Relaxed surfaces of FeAs3 (C2/c)

Miller indices refer to the conventional cell with roughly a = 31.0 Å, b = 6.0 Å, c = 6.0 Å, beta = 94.1°. A slab's termination, or an adsorbate's site, needn't be the most stable one. Unless it was free, the lattice is the bulk crystal's, which may come from another functional.

A (021) slab (96 As and 32 Fe atoms, net moment 1.5 μB), relaxed in r2SCAN with the first 54 atoms held:
128
Lattice="13.3204 0 0 5.6146 15.5073 0 0 0 26.4759" pbc="T T F"
As 8.628 1.505 11.139
Fe 8.863 9.258 11.051
As 13.115 11.386 11.224
Fe 2.004 4.21 11.28
As 6.562 9.692 11.263
As 14.102 14.483 11.294
As 16.623 9.697 11.406
As 9.885 11.393 11.423
Fe 7.607 11.791 11.554
As 8.127 14.11 11.6
As 1.792 1.912 11.85
Fe 14.101 6.746 11.849
As 5.33 12.226 11.826
As 15.368 12.229 11.92
As 11.593 3.819 12.309
As 8.31 3.822 12.403
Fe 12.86 9.303 12.38
As 11.848 14.137 12.379
As 5.513 1.938 12.629
Fe 6.033 4.257 12.675
As 3.755 4.655 12.806
As 10.337 6.351 12.823
As 12.858 1.566 12.935
Fe 11.637 11.838 12.949
As 13.845 4.662 13.005
As 7.079 6.356 12.966
As 18.333 14.543 13.09
Fe 4.777 6.791 13.178
As 15.807 7.241 13.402
As 9.099 8.894 13.37
As 12.539 7.245 13.526
As 5.831 8.898 13.493
Fe 3.54 9.348 13.717
As 3.305 1.595 13.805
Fe 10.001 4.3 13.947
As 14.559 9.783 13.93
As 7.793 11.477 13.891
As 8.78 14.573 13.961
As 11.301 9.787 14.072
As 4.562 11.483 14.09
Fe 15.605 11.881 14.221
As 16.125 14.2 14.267
As 9.79 2.002 14.516
Fe 8.778 6.836 14.516
As 13.328 12.316 14.492
As 10.045 12.319 14.586
As 6.27 3.909 14.976
Fe 7.537 9.393 15.047
As 6.526 14.227 15.046
As 2.987 3.913 15.07
As 13.511 2.028 15.296
Fe 14.031 4.348 15.342
As 11.753 4.745 15.473
As 5.015 6.441 15.49
As 5.727 3.859 6.988
As 14.392 4.448 7.317
Fe 3.444 4.032 7.443
As 4.593 6.086 7.651
As 15.719 14.477 7.724
As 10.03 1.451 7.8
Fe 15.544 6.56 7.837
As 13.114 6.976 7.798
As 3.155 8.657 8.246
As 3.316 1.647 8.261
As 8.523 6.258 8.28
Fe 14.208 9.156 8.366
As 11.794 9.579 8.413
As 5.135 11.294 8.457
As 6.086 14.399 8.539
Fe 7.37 4.19 8.553
As 7.67 1.778 8.821
As 7.063 8.86 8.757
As 15.192 11.28 8.797
Fe 12.927 11.618 8.922
As 13.62 13.919 8.91
As 10.621 12.241 9.129
Fe 6.247 6.672 9.222
As 7.307 12.315 9.24
As 1.181 1.15 9.479
As 13.698 3.682 9.566
As 3.612 3.755 9.741
Fe 4.889 9.193 9.68
As 17.214 14.074 9.662
Fe 11.445 4.103 10.04
As 5.126 1.291 10.091
As 10.934 1.736 10.06
As 9.187 4.449 10.068
As 12.464 6.258 10.15
As 2.388 6.257 10.208
Fe 16.949 11.744 10.249
As 5.947 4.517 10.343
Fe 10.093 6.662 10.384
As 10.358 14.396 10.476
As 11.18 8.827 10.699
As 14.442 8.794 10.749
As 7.865 7.153 10.817
As 4.607 7.135 10.86
As 7.387 1.277 14.954
As 15.066 6.424 15.686
Fe 6.356 11.915 15.683
As 8.536 4.714 15.765
Fe 12.722 6.822 15.861
As 10.497 7.359 15.943
As 13.096 14.494 15.913
As 3.874 9.056 16.032
As 13.763 8.921 16.209
As 5.345 2.039 16.307
As 7.237 7.304 16.31
Fe 11.452 9.395 16.41
As 11.338 1.74 16.48
As 9.212 9.978 16.526
As 16.035 11.57 16.545
As 16.816 14.705 16.558
Fe 4.666 4.405 16.669
As 12.585 11.517 16.821
As 6.03 9.88 16.894
Fe 10.301 12.009 16.864
As 10.944 14.233 17.03
As 8.074 12.403 17.057
Fe 3.466 6.997 17.198
As 4.783 12.629 17.364
Fe 15.574 9.457 17.764
As 14.683 14.316 17.783
Fe 14.464 11.915 18.15
As 4.312 5.375 18.838
As 15.278 5.898 18.756
As 3.082 7.926 19.433
As 14.107 10.093 19.416

A (021) slab (96 As and 32 Fe atoms, net moment 2 μB), relaxed in r2SCAN with the first 54 atoms held:
128
Lattice="13.3204 0 0 5.6146 15.5073 0 0 0 26.4759" pbc="T T F"
As 8.628 1.505 11.139
Fe 8.863 9.258 11.051
As 13.115 11.386 11.224
Fe 2.004 4.21 11.28
As 6.562 9.692 11.263
As 14.102 14.483 11.294
As 16.623 9.697 11.406
As 9.885 11.393 11.423
Fe 7.607 11.791 11.554
As 8.127 14.11 11.6
As 1.792 1.912 11.85
Fe 14.101 6.746 11.849
As 5.33 12.226 11.826
As 15.368 12.229 11.92
As 11.593 3.819 12.309
As 8.31 3.822 12.403
Fe 12.86 9.303 12.38
As 11.848 14.137 12.379
As 5.513 1.938 12.629
Fe 6.033 4.257 12.675
As 3.755 4.655 12.806
As 10.337 6.351 12.823
As 12.858 1.566 12.935
Fe 11.637 11.838 12.949
As 13.845 4.662 13.005
As 7.079 6.356 12.966
As 18.333 14.543 13.09
Fe 4.777 6.791 13.178
As 15.807 7.241 13.402
As 9.099 8.894 13.37
As 12.539 7.245 13.526
As 5.831 8.898 13.493
Fe 3.54 9.348 13.717
As 3.305 1.595 13.805
Fe 10.001 4.3 13.947
As 14.559 9.783 13.93
As 7.793 11.477 13.891
As 8.78 14.573 13.961
As 11.301 9.787 14.072
As 4.562 11.483 14.09
Fe 15.605 11.881 14.221
As 16.125 14.2 14.267
As 9.79 2.002 14.516
Fe 8.778 6.836 14.516
As 13.328 12.316 14.492
As 10.045 12.319 14.586
As 6.27 3.909 14.976
Fe 7.537 9.393 15.047
As 6.526 14.227 15.046
As 2.987 3.913 15.07
As 13.511 2.028 15.296
Fe 14.031 4.348 15.342
As 11.753 4.745 15.473
As 5.015 6.441 15.49
As 5.715 3.863 6.975
As 14.387 4.454 7.311
Fe 3.434 4.033 7.444
As 4.588 6.085 7.652
As 15.707 14.489 7.727
As 10.022 1.463 7.812
Fe 15.543 6.568 7.835
As 13.116 6.977 7.79
As 3.279 1.647 8.221
As 3.155 8.662 8.239
As 8.51 6.267 8.268
Fe 14.205 9.157 8.367
As 11.791 9.59 8.413
Fe 7.356 4.196 8.541
As 5.137 11.291 8.455
As 6.072 14.399 8.512
As 7.649 1.785 8.831
As 7.057 8.866 8.751
As 15.188 11.279 8.799
Fe 12.924 11.625 8.921
As 13.606 13.933 8.912
As 10.613 12.249 9.129
Fe 6.242 6.681 9.218
As 7.302 12.326 9.244
As 1.159 1.161 9.449
As 13.7 3.69 9.556
As 3.614 3.733 9.749
Fe 4.889 9.195 9.678
As 17.212 14.073 9.654
Fe 11.423 4.127 9.976
As 5.097 1.311 10.092
As 10.929 1.719 10.077
As 9.16 4.458 10.058
As 12.469 6.283 10.141
As 2.388 6.253 10.207
Fe 16.95 11.742 10.243
As 5.943 4.525 10.341
Fe 10.091 6.661 10.379
As 10.355 14.404 10.478
As 11.179 8.834 10.7
As 7.861 7.156 10.814
As 14.443 8.795 10.751
As 4.604 7.139 10.859
As 7.373 1.29 14.975
As 15.063 6.427 15.688
Fe 6.355 11.912 15.683
As 8.529 4.722 15.766
Fe 12.716 6.825 15.857
As 10.496 7.358 15.944
As 13.092 14.493 15.918
As 3.873 9.059 16.034
As 13.763 8.922 16.21
As 7.236 7.306 16.31
As 5.418 2.067 16.401
Fe 11.45 9.396 16.41
As 11.34 1.74 16.478
As 9.21 9.978 16.528
As 16.034 11.57 16.545
As 16.817 14.706 16.558
Fe 4.678 4.404 16.671
As 12.584 11.517 16.823
As 6.03 9.88 16.895
Fe 10.301 12.01 16.863
As 10.95 14.229 17.042
As 8.072 12.398 17.063
Fe 3.467 7.001 17.199
As 4.783 12.628 17.364
Fe 15.571 9.46 17.766
As 14.683 14.321 17.783
Fe 14.463 11.919 18.152
As 4.314 5.377 18.84
As 15.279 5.903 18.757
As 3.085 7.93 19.435
As 14.111 10.099 19.422

A (021) slab (96 As and 32 Fe atoms, net moment 1.4 μB), relaxed in r2SCAN with the first 55 atoms held:
128
Lattice="13.3204 0 0 5.6146 15.5073 0 0 0 27.0296" pbc="T T F"
As 15.807 7.241 11.289
As 9.099 8.894 11.257
As 12.539 7.245 11.413
As 5.831 8.898 11.381
Fe 3.54 9.348 11.604
As 3.305 1.595 11.692
Fe 10.001 4.3 11.834
As 14.559 9.783 11.817
As 7.793 11.477 11.778
As 8.78 14.573 11.848
As 11.301 9.787 11.96
As 4.562 11.483 11.977
Fe 15.605 11.881 12.108
As 16.125 14.2 12.154
As 9.79 2.002 12.403
Fe 8.778 6.836 12.403
As 13.328 12.316 12.379
As 10.045 12.319 12.474
As 6.27 3.909 12.863
Fe 7.537 9.393 12.934
As 6.526 14.227 12.933
As 2.987 3.913 12.957
As 13.511 2.028 13.183
Fe 14.031 4.348 13.229
As 11.753 4.745 13.36
As 5.015 6.441 13.377
As 7.536 1.656 13.488
As 15.076 6.446 13.519
Fe 6.314 11.928 13.502
As 8.523 4.752 13.558
As 13.01 14.634 13.644
Fe 12.775 6.881 13.732
As 3.777 8.984 13.924
As 10.484 7.331 13.956
As 13.829 8.988 14.047
As 7.216 7.335 14.079
Fe 11.538 9.438 14.271
As 11.303 1.685 14.359
As 15.79 11.567 14.445
Fe 4.679 4.391 14.501
As 9.237 9.873 14.484
As 16.777 14.663 14.515
As 5.978 9.878 14.626
As 12.56 11.574 14.643
Fe 10.282 11.971 14.774
As 10.803 14.291 14.82
As 8.005 12.406 15.046
As 4.467 2.092 15.07
Fe 3.456 6.926 15.069
As 4.722 12.41 15.14
As 14.268 4 15.53
As 10.985 4.003 15.624
Fe 15.535 9.483 15.6
As 14.523 14.317 15.6
As 8.188 2.119 15.849
As 7.314 1.024 7.399
As 13.64 4.143 7.611
As 8.965 4.599 7.904
Fe 11.294 4.212 7.966
As 12.462 6.309 8.113
As 4.991 1.406 8.218
As 10.997 1.938 8.21
As 10.312 14.45 8.284
Fe 10.146 6.714 8.407
As 7.73 7.099 8.376
As 14.537 8.943 8.59
As 3.14 6.374 8.832
As 11.067 8.792 8.802
As 13.789 14.615 8.777
Fe 8.822 9.256 8.912
As 6.407 9.645 9.028
As 13.278 11.349 9.148
Fe 1.96 4.3 9.173
As 8.809 1.459 9.314
As 9.848 11.364 9.311
Fe 7.574 11.688 9.452
As 8.18 14.046 9.483
As 1.794 1.944 9.729
Fe 14.177 6.827 9.664
As 5.208 12.219 9.667
As 16.092 10.866 9.794
As 11.587 3.723 10.242
As 8.317 3.855 10.2
Fe 12.855 9.293 10.22
As 11.82 14.191 10.192
As 5.561 1.877 10.586
Fe 6.072 4.248 10.617
As 3.813 4.53 10.639
As 7.099 6.377 10.722
As 12.903 1.55 10.828
As 10.361 6.324 10.75
Fe 11.681 11.825 10.755
As 13.831 4.708 10.894
Fe 4.726 6.754 10.944
As 18.333 14.509 10.98
Fe 8.673 4.482 15.842
As 6.445 4.837 15.946
As 13.076 6.677 16.083
Fe 14.321 11.998 16.228
As 7.722 14.831 16.236
As 3.181 4.858 16.298
As 9.714 6.524 16.25
As 2.377 1.922 16.441
Fe 7.388 6.946 16.42
As 5.174 7.471 16.508
As 11.918 9.081 16.56
As 8.437 9.073 16.778
As 15.279 7.448 16.9
As 6.015 1.863 17.032
Fe 6.118 9.528 16.967
As 3.856 10.097 17.118
As 10.678 11.745 17.055
As 5.489 14.4 17.137
As 11.469 14.845 17.108
Fe 12.643 4.629 17.195
As 7.236 11.662 17.359
Fe 4.976 12.121 17.407
As 14.032 9.981 17.455
As 16.04 12.446 17.664
As 12.749 12.747 17.911
Fe 11.379 7.052 17.962
Fe 10.313 9.65 18.166
As 9.272 14.465 18.199
Fe 9.113 12.106 18.749
As 10.822 4.789 18.755
As 12.892 5.71 19.317
As 10.219 8.1 19.902
As 9.633 10.383 20.302
